Relaxed point defects in LaTaO4 (Cmc21)

Each is one defect in a periodic cell, named by the atoms that it adds and removes. Nearby atoms may have rearranged, and its site needn't be the most stable one. Unless it was free, the lattice is the bulk crystal's, which may come from another functional.

Ta in place of one O atom (La10O39Ta11, charge +5), loosely relaxed in r2SCAN:
60
Lattice="-1.9762 -7.3533 -5.6494 1.9762 -7.3533 5.6494 -7.9049 0 5.6494" pbc="T T T"
O -3.327 -7.635 -3.272
Ta -4.152 -5.92 -2.646
Ta -1.993 -7.649 -1.762
O -4.009 -9.627 -1.353
O -3.578 -6.892 -0.757
O -0.39 -6.918 -0.771
O -8.08 -6.861 -0.637
La -2.011 -4.798 0.003
La -5.981 -4.695 -0.018
O -1.992 -8.635 0.118
Ta -7.959 -8.593 0.187
Ta -1.956 -1.307 0.181
Ta -4.097 -8.651 0.262
O -0.009 -1.464 0.287
O -5.975 -8.319 0.525
O -3.99 -10.252 1.321
O 0.019 -10.303 1.294
O -7.771 -10.182 1.397
O -2.028 -2.875 1.41
O -2.02 -12.275 1.456
O 0.031 -5.059 1.473
O -4.01 -4.968 1.506
O -7.912 -4.887 1.511
O -0.072 -7.914 2.128
O -3.761 -7.836 2.134
O -8.547 -7.61 2.375
La 0.038 -2.959 2.576
La -1.985 -9.755 2.711
La -3.994 -2.543 2.785
La -5.877 -9.846 2.91
Ta 0.001 -6.226 3.035
Ta -3.886 -6.122 3.006
Ta -7.716 -5.905 3.04
O -5.91 -6.314 3.241
O -1.957 -6.045 3.169
O -3.975 -13.663 3.304
O -1.98 -11.773 4.141
O -5.922 -11.775 4.201
O -7.953 -9.683 4.229
O -0.005 -4.54 4.19
O -7.865 -4.407 4.21
O -3.986 -4.449 4.171
O -0.098 -9.761 4.35
O -3.827 -9.724 4.409
O -5.873 -2.344 4.36
O 0.073 -6.954 4.943
O -3.865 -6.85 4.967
La -1.992 -4.872 5.533
La -7.924 -12.32 5.577
La -5.77 -4.85 5.695
Ta -7.811 -8.733 5.853
O -5.923 -8.504 5.876
Ta -3.863 -8.524 5.896
O -1.914 -8.44 6.269
O -4.006 -10.215 7.044
O -3.874 -4.963 7.206
O -4.105 -7.808 7.81
La -5.899 -9.736 8.468
Ta -4.009 -6.112 8.707
O -5.949 -6.059 8.787

Ta in place of one O atom (La10O39Ta11, charge +7), loosely relaxed in r2SCAN:
60
Lattice="-1.9762 -7.3533 -5.6494 1.9762 -7.3533 5.6494 -7.9049 0 5.6494" pbc="T T T"
O -4.186 -7.705 -3.426
La -2.076 -9.411 -2.683
O -2.003 -6.042 -2.714
Ta -3.961 -5.99 -2.584
O -4.006 -4.43 -1.368
O -4.096 -9.741 -1.261
O -8.113 -6.937 -0.748
O -0.544 -7.142 -0.599
O -3.433 -6.976 -0.517
La -1.946 -4.158 -0.275
La -6.034 -4.834 -0.079
Ta -4.172 -8.694 0.264
Ta -8.022 -8.544 0.313
O -6.012 -8.369 0.449
O -1.965 -8.892 0.456
O -0.053 -0.797 0.634
Ta -1.93 -6.888 0.942
O -0.466 -5.451 1.294
O -5.815 -2.947 1.33
O -4.104 -10.218 1.424
O -1.866 -2.668 1.395
O 0.113 -10.259 1.52
O -2.065 -12.219 1.574
O -7.82 -5.071 1.557
O -3.076 -5.392 1.668
O -3.509 -7.755 2.087
O -7.847 -7.927 2.322
O -0.843 -7.627 2.41
La -6.087 -10.03 2.817
La -2.08 -9.822 2.833
La -3.939 -2.259 2.814
Ta -5.86 -13.503 3.043
Ta -7.984 -6.164 3.085
Ta 0.119 -5.975 3.089
Ta -4.11 -6.155 3.207
O -5.944 -6.305 3.304
O -3.954 -13.487 3.418
O -0.291 -4.338 3.851
O -3.984 -4.465 4.061
O -7.819 -4.531 4.212
O -5.994 -11.88 4.262
O -4.085 -9.767 4.333
O -7.935 -10.046 4.397
O 0.226 -9.435 4.357
O -5.944 -2.392 4.49
O -3.54 -6.928 4.838
O -0.167 -6.636 4.953
La -1.997 -4.766 5.644
La -5.971 -4.735 5.724
La -7.827 -12.442 5.829
Ta -7.795 -8.928 5.816
Ta -3.887 -8.659 5.839
O -1.946 -8.713 5.942
Ta 0.003 -8.343 5.925
O -5.938 -8.483 6.032
O -6.223 -2.912 7.058
O -3.934 -4.943 7.196
O -3.897 -7.852 7.775
La -5.723 -9.884 8.451
O -5.964 -6.074 8.613

Ta in place of one O atom (La10O39Ta11, charge -1), loosely relaxed in r2SCAN:
60
Lattice="-1.9762 -7.3533 -5.6494 1.9762 -7.3533 5.6494 -7.9049 0 5.6494" pbc="T T T"
O -4.22 -7.776 -3.556
La -1.944 -9.833 -2.812
Ta -3.935 -6.201 -2.536
O -1.98 -6.385 -2.331
O -3.942 -9.838 -1.325
O -3.866 -4.562 -1.275
O -7.856 -6.976 -0.771
O -4.257 -6.991 -0.718
La -0.034 -12.104 -0.073
La -5.949 -4.89 0.023
O -1.946 -8.556 0.107
La -1.888 -4.812 0.139
Ta -7.906 -8.662 0.192
Ta -3.978 -8.653 0.222
O -5.964 -8.843 0.271
O 0.014 -1.206 0.525
O -3.876 -10.269 1.403
O 0.006 -10.215 1.393
O -1.972 -2.82 1.394
O -8.047 -4.953 1.514
O -1.871 -12.318 1.634
O -3.93 -4.716 1.585
O 0.086 -4.687 1.617
Ta -1.964 -7.458 1.867
O -7.757 -7.833 2.096
O -4.165 -7.694 2.058
La -5.961 -9.925 2.736
La -3.929 -2.474 2.81
La -1.902 -10.182 2.942
O -5.972 -5.802 2.932
Ta -7.908 -6.157 3.029
Ta 0.099 -6.069 2.979
Ta -4.028 -5.962 3.034
O -3.939 -13.199 3.206
O -1.993 -6.054 3.369
O -6.032 -11.852 4.174
O -7.982 -4.534 4.223
O -0.005 -4.412 4.232
O 0.142 -9.753 4.34
O -3.972 -4.39 4.291
O -6.038 -2.468 4.331
O -7.875 -9.774 4.359
O -4.063 -9.84 4.365
O -7.444 -6.978 4.802
O -4.2 -6.952 4.881
O 0.194 -6.854 4.95
La -5.945 -4.883 5.634
La -1.942 -4.792 5.593
O -1.964 -8.624 5.715
Ta -3.917 -8.616 5.824
Ta 0.038 -8.571 5.811
Ta -7.777 -8.542 5.899
O -5.885 -8.567 6.346
O -3.94 -10.275 6.995
O -5.916 -2.941 7.026
O -3.927 -4.932 7.14
O -3.579 -7.802 7.721
La -5.888 -10.033 8.402
O -5.899 -6.349 8.517
Ta -3.881 -6.125 8.639

Ta in place of one O atom (La10O39Ta11, charge -3), loosely relaxed in r2SCAN:
60
Lattice="-1.9762 -7.3533 -5.6494 1.9762 -7.3533 5.6494 -7.9049 0 5.6494" pbc="T T T"
O -4.352 -7.698 -3.607
La -1.937 -9.568 -2.725
Ta -3.901 -6.081 -2.558
O -3.962 -9.989 -1.298
Ta -1.982 -7.115 -0.913
O -7.956 -6.927 -0.729
O -4.123 -6.867 -0.6
La -5.945 -4.902 -0.058
La -1.968 -4.45 -0.051
O -5.943 -8.781 0.1
Ta -3.936 -8.721 0.142
Ta 0.002 -8.695 0.2
Ta -7.892 -8.619 0.204
O -0.016 -1.101 0.509
O -1.969 -8.602 0.691
O -3.904 -10.364 1.378
O 0.011 -10.315 1.398
O -0.016 -5.006 1.398
O -8.062 -5.059 1.475
O -3.948 -4.892 1.527
O -1.948 -2.757 1.491
O -1.781 -12.329 1.551
O -7.585 -7.853 2.047
O -4.103 -7.817 2.087
O 0.08 -7.82 2.154
La -5.928 -9.926 2.678
La -1.963 -9.818 2.837
La -3.974 -2.514 2.814
Ta -0.002 -6.054 2.937
Ta -7.968 -6.165 3.038
Ta -3.993 -6.118 2.989
O -5.904 -6.056 3.249
O -1.976 -6.113 3.169
O -3.981 -13.394 3.302
O -7.894 -4.421 4.119
O 0.017 -4.413 4.119
O -5.906 -11.804 4.165
O -2.033 -11.714 4.216
O -3.962 -4.446 4.196
O -4.041 -9.765 4.274
O -6.033 -2.427 4.308
O -7.791 -9.915 4.375
O 0.091 -9.674 4.375
O -3.886 -6.927 4.935
O -7.745 -6.893 4.995
O -0.038 -6.808 4.96
La -7.906 -12.22 5.517
La -1.946 -4.87 5.524
La -5.965 -4.837 5.527
O -1.986 -8.783 5.812
Ta -3.954 -8.642 5.808
Ta -0.009 -8.457 5.922
O -5.894 -8.624 6.031
O -3.969 -10.322 6.996
O -5.98 -2.945 6.985
O -3.943 -4.963 7.119
O -3.823 -7.831 7.741
La -5.949 -9.869 8.369
Ta -3.907 -6.109 8.653
O -5.918 -6.091 8.802

Ta in place of one O atom (La10O39Ta11, charge +2, atomic moments summing to 0.8 μB), loosely relaxed in r2SCAN:
60
Lattice="-1.9762 -7.3533 -5.6494 1.9762 -7.3533 5.6494 -7.9049 0 5.6494" pbc="T T T"
O -3.421 -7.697 -3.376
La -1.956 -10.116 -2.985
Ta -4.084 -5.946 -2.689
Ta -1.977 -7.393 -1.755
O -4.108 -9.824 -1.269
O -3.855 -6.912 -0.74
O -8.057 -6.884 -0.646
La -2.003 -4.719 -0.053
La -5.94 -4.775 -0.035
O -1.987 -8.601 0.129
Ta -7.939 -8.586 0.243
Ta -4.034 -8.634 0.202
Ta -1.956 -1.237 0.249
O -0.01 -1.466 0.263
O -5.967 -8.405 0.571
O -1.963 -12.243 1.423
O -3.964 -10.269 1.366
O -7.811 -10.244 1.413
O 0.02 -10.249 1.367
O -2.033 -2.881 1.42
O -3.991 -4.968 1.515
O -0.009 -4.962 1.491
O -7.931 -4.887 1.453
O -3.746 -7.846 2.117
O -0.072 -7.834 2.105
O -8.425 -7.698 2.29
La -1.967 -9.75 2.705
La -5.858 -9.88 2.835
La -4.014 -2.582 2.792
Ta -3.931 -6.151 3.015
Ta -0.016 -6.146 3.023
Ta -7.777 -5.931 2.993
O -5.903 -6.369 3.218
O -1.972 -6.023 3.202
O -3.981 -13.681 3.258
O -1.989 -11.745 4.117
O -5.843 -11.807 4.171
O -4.062 -4.495 4.187
O -0.013 -4.477 4.189
O -7.86 -4.368 4.158
O -7.829 -9.868 4.333
O -3.846 -9.744 4.405
O -0.1 -9.727 4.394
O -5.861 -2.35 4.398
O -8.024 -6.909 4.926
O 0.035 -6.929 4.941
O -3.841 -6.908 4.958
La -7.899 -12.189 5.546
La -2.009 -4.823 5.534
La -5.866 -4.859 5.696
Ta -7.841 -8.674 5.804
Ta -3.898 -8.567 5.901
O -5.906 -8.546 5.959
O -1.933 -8.477 6.286
O -3.987 -10.271 7.046
O -3.901 -4.993 7.175
O -4.1 -7.854 7.838
La -5.924 -9.706 8.462
Ta -3.972 -6.136 8.701
O -5.948 -6.044 8.788

Ta in place of one O atom (La10O39Ta11, charge +4, atomic moments summing to 0.8 μB), loosely relaxed in r2SCAN:
60
Lattice="-1.9762 -7.3533 -5.6494 1.9762 -7.3533 5.6494 -7.9049 0 5.6494" pbc="T T T"
O -3.397 -7.695 -3.346
Ta -4.143 -5.937 -2.679
Ta -1.982 -7.494 -1.823
O -4.113 -9.78 -1.278
O -0.271 -6.925 -0.751
O -3.65 -6.899 -0.742
O -8.141 -6.88 -0.645
O -1.996 -8.633 0.045
La -5.942 -4.726 -0.02
La -2.01 -4.721 -0.019
Ta -7.955 -8.602 0.198
Ta -4.071 -8.643 0.235
Ta -1.943 -1.266 0.228
O -0.001 -1.511 0.319
O -5.972 -8.338 0.532
O -0.008 -10.275 1.333
O -2.017 -12.294 1.416
O -7.782 -10.194 1.421
O -3.951 -10.235 1.357
O -2.042 -2.877 1.425
O -3.979 -4.963 1.518
O -0.019 -5.003 1.485
O -7.908 -4.865 1.49
O -0.073 -7.879 2.107
O -3.747 -7.834 2.122
O -8.544 -7.602 2.35
La 0.015 -2.889 2.632
La -1.967 -9.739 2.736
La -4.012 -2.563 2.792
La -5.849 -9.871 2.889
Ta -0.002 -6.197 3.027
Ta -3.896 -6.133 3.017
Ta -7.712 -5.87 3.033
O -5.911 -6.353 3.183
O -1.962 -6.067 3.228
O -3.98 -13.715 3.324
O -1.985 -11.767 4.113
O -5.858 -11.802 4.198
O -4.058 -4.476 4.18
O -0.019 -4.526 4.193
O -7.838 -4.378 4.203
O -7.87 -9.83 4.283
O -3.825 -9.732 4.415
O -0.087 -9.749 4.389
O -5.877 -2.333 4.363
O 0.164 -6.965 4.911
O -3.909 -6.869 4.969
La -2.014 -4.798 5.525
La -7.915 -12.244 5.552
Ta -7.83 -8.723 5.812
La -5.8 -4.891 5.758
O -5.924 -8.543 5.909
Ta -3.873 -8.535 5.902
O -1.917 -8.423 6.257
O -3.995 -10.232 7.043
O -3.848 -4.964 7.206
O -4.118 -7.823 7.818
La -5.918 -9.71 8.455
Ta -3.986 -6.122 8.714
O -5.942 -5.997 8.712

Ta in place of one O atom (La10O39Ta11, charge +6, atomic moments summing to 0.7 μB), loosely relaxed in r2SCAN:
60
Lattice="-1.9762 -7.3533 -5.6494 1.9762 -7.3533 5.6494 -7.9049 0 5.6494" pbc="T T T"
O -4.187 -7.717 -3.437
La -2.036 -9.471 -2.663
O -2.008 -6.016 -2.664
Ta -3.967 -6.008 -2.587
O -4.101 -9.783 -1.285
O -8.077 -6.932 -0.736
O -0.511 -7.041 -0.557
O -3.475 -6.978 -0.518
La -1.966 -4.214 -0.291
La -6.008 -4.836 -0.055
Ta -4.133 -8.729 0.228
Ta -7.997 -8.536 0.315
O -2.002 -8.87 0.4
O -5.983 -8.395 0.493
O -0.048 -0.831 0.59
Ta -1.991 -6.866 1.035
O -4.078 -10.228 1.425
O -0.571 -5.341 1.403
O -1.859 -2.697 1.394
O 0.128 -10.281 1.483
O -3.409 -5.314 1.526
O -2.056 -12.249 1.552
O -7.833 -5.07 1.555
O -3.437 -7.763 2.156
O -0.571 -7.762 2.161
O -7.875 -7.908 2.315
La -6.071 -10.005 2.829
La -2.038 -9.838 2.801
La -3.948 -2.31 2.772
Ta -5.878 -13.505 3.05
Ta -7.984 -6.148 3.093
Ta 0.077 -6.012 3.1
Ta -4.098 -6.101 3.175
O -5.939 -6.299 3.305
O -3.962 -13.463 3.403
O -0.129 -4.367 3.985
O -3.976 -4.457 4.117
O -2.047 -11.773 4.243
O -7.801 -4.498 4.204
O -6.013 -11.87 4.256
O -4.079 -9.761 4.334
O 0.202 -9.479 4.349
O -7.899 -9.912 4.419
O -5.922 -2.388 4.496
O -3.573 -6.922 4.868
O -0.318 -6.735 4.907
La -2.004 -4.824 5.652
La -5.969 -4.741 5.728
La -7.842 -12.321 5.788
Ta -3.877 -8.633 5.823
Ta -7.781 -8.806 5.884
Ta 0.014 -8.389 5.928
O -1.948 -8.778 5.961
O -5.916 -8.436 6.079
O -3.883 -10.303 6.992
O -6.202 -2.915 7.07
O -3.951 -4.941 7.206
O -3.845 -7.851 7.783
La -5.729 -9.861 8.453
O -5.989 -6.162 8.604

Ta in place of one O atom (La10O39Ta11, charge -2, atomic moments summing to 0.8 μB), loosely relaxed in r2SCAN:
60
Lattice="-1.9762 -7.3533 -5.6494 1.9762 -7.3533 5.6494 -7.9049 0 5.6494" pbc="T T T"
O -4.344 -7.69 -3.605
La -1.957 -9.698 -2.789
Ta -3.928 -6.032 -2.606
O -3.96 -9.994 -1.281
Ta -1.994 -7.17 -0.975
O -7.954 -6.92 -0.734
O -4.069 -6.921 -0.673
La -5.956 -4.853 -0.079
La -1.979 -4.474 -0.059
O -5.93 -8.768 0.132
Ta -3.941 -8.743 0.169
Ta -7.885 -8.595 0.216
Ta 0.039 -8.725 0.266
O -0.011 -1.123 0.5
O -1.948 -8.619 0.649
O -3.911 -10.364 1.397
O 0.031 -10.332 1.436
O -0.014 -5.012 1.398
O -1.815 -12.295 1.51
O -8.037 -5.03 1.457
O -3.961 -4.914 1.505
O -1.965 -2.764 1.488
O -7.583 -7.837 2.047
O -4.089 -7.822 2.087
O 0.072 -7.843 2.179
La -5.931 -9.898 2.696
La -3.978 -2.492 2.824
La -1.974 -9.771 2.862
Ta -0.009 -6.068 2.94
Ta -7.944 -6.118 3.003
Ta -3.99 -6.112 2.982
O -1.978 -6.129 3.167
O -3.983 -13.354 3.294
O -5.906 -6.058 3.262
O -7.888 -4.429 4.134
O 0.015 -4.428 4.111
O -5.935 -11.788 4.16
O -2.031 -11.696 4.2
O -3.955 -4.445 4.182
O -4.052 -9.766 4.306
O -6.01 -2.43 4.333
O -7.828 -9.895 4.409
O 0.085 -9.678 4.385
O -7.812 -6.992 4.921
O -3.904 -6.919 4.938
O -0.025 -6.809 4.957
La -7.911 -12.238 5.52
La -1.957 -4.885 5.537
La -5.939 -4.822 5.537
O -1.983 -8.759 5.807
Ta -3.939 -8.622 5.827
Ta -0.002 -8.453 5.923
O -5.896 -8.609 6.082
O -3.96 -10.304 7.012
O -5.973 -2.937 7.003
O -3.949 -4.956 7.115
O -3.809 -7.82 7.752
La -5.92 -9.844 8.417
Ta -3.916 -6.094 8.649
O -5.922 -6.097 8.79

Ta in place of one La atom (La9O40Ta11, charge +2), loosely relaxed in r2SCAN:
60
Lattice="-1.9762 -7.3533 -5.6494 1.9762 -7.3533 5.6494 -7.9049 0 5.6494" pbc="T T T"
O -4.106 -7.745 -3.551
La -1.926 -9.853 -2.758
Ta -3.915 -6.04 -2.649
O -2.003 -6.167 -2.201
O -1.485 -11.86 -1.272
O -3.955 -9.878 -1.269
O -7.434 -7.006 -0.769
O -4.212 -6.984 -0.799
La -1.945 -4.706 -0.087
La -5.917 -4.924 0.005
Ta 0.003 -11.627 0.079
O -1.943 -8.523 0.067
Ta -3.931 -8.621 0.186
Ta 0.018 -8.381 0.245
Ta -1.947 -1.208 0.244
O 0.018 -1.123 0.153
Ta -7.846 -8.588 0.275
O -5.88 -8.739 0.638
O -8.488 -5.155 1.247
O -1.46 -12.408 1.335
O -3.795 -10.31 1.394
O -0.009 -10.221 1.366
O -1.845 -2.849 1.412
O -3.891 -4.878 1.459
O 0.076 -4.949 1.644
O -3.648 -7.766 2.075
O -0.285 -7.794 2.138
O -8.089 -7.863 2.193
La -5.931 -10.091 2.723
O -5.986 -6.017 2.736
La -3.959 -2.565 2.739
Ta -7.978 -6.043 2.906
O -3.95 -13.097 2.987
La -2.026 -9.674 2.966
Ta -3.916 -6.074 2.978
Ta 0.06 -6.13 3.125
O -1.945 -5.811 3.261
O -7.893 -4.391 3.998
O -1.976 -11.763 4.169
O -4.014 -4.504 4.224
O -6.449 -11.998 4.349
O -4.158 -9.902 4.39
O 0.015 -9.758 4.37
O -5.861 -2.411 4.412
O -7.757 -9.83 4.569
O -4.049 -7.051 4.808
O -7.686 -6.819 4.863
O -0.337 -6.929 4.954
La -5.969 -4.809 5.554
La -1.979 -4.896 5.681
O -2.038 -8.856 5.921
Ta -3.995 -8.689 5.868
O -5.949 -8.45 6.294
O -5.999 -2.93 7.039
O -4.133 -10.344 7.059
O -4.064 -4.986 7.234
O -3.728 -7.88 7.807
La -5.87 -9.483 8.636
Ta -3.971 -6.222 8.731
O -5.933 -6.659 8.805
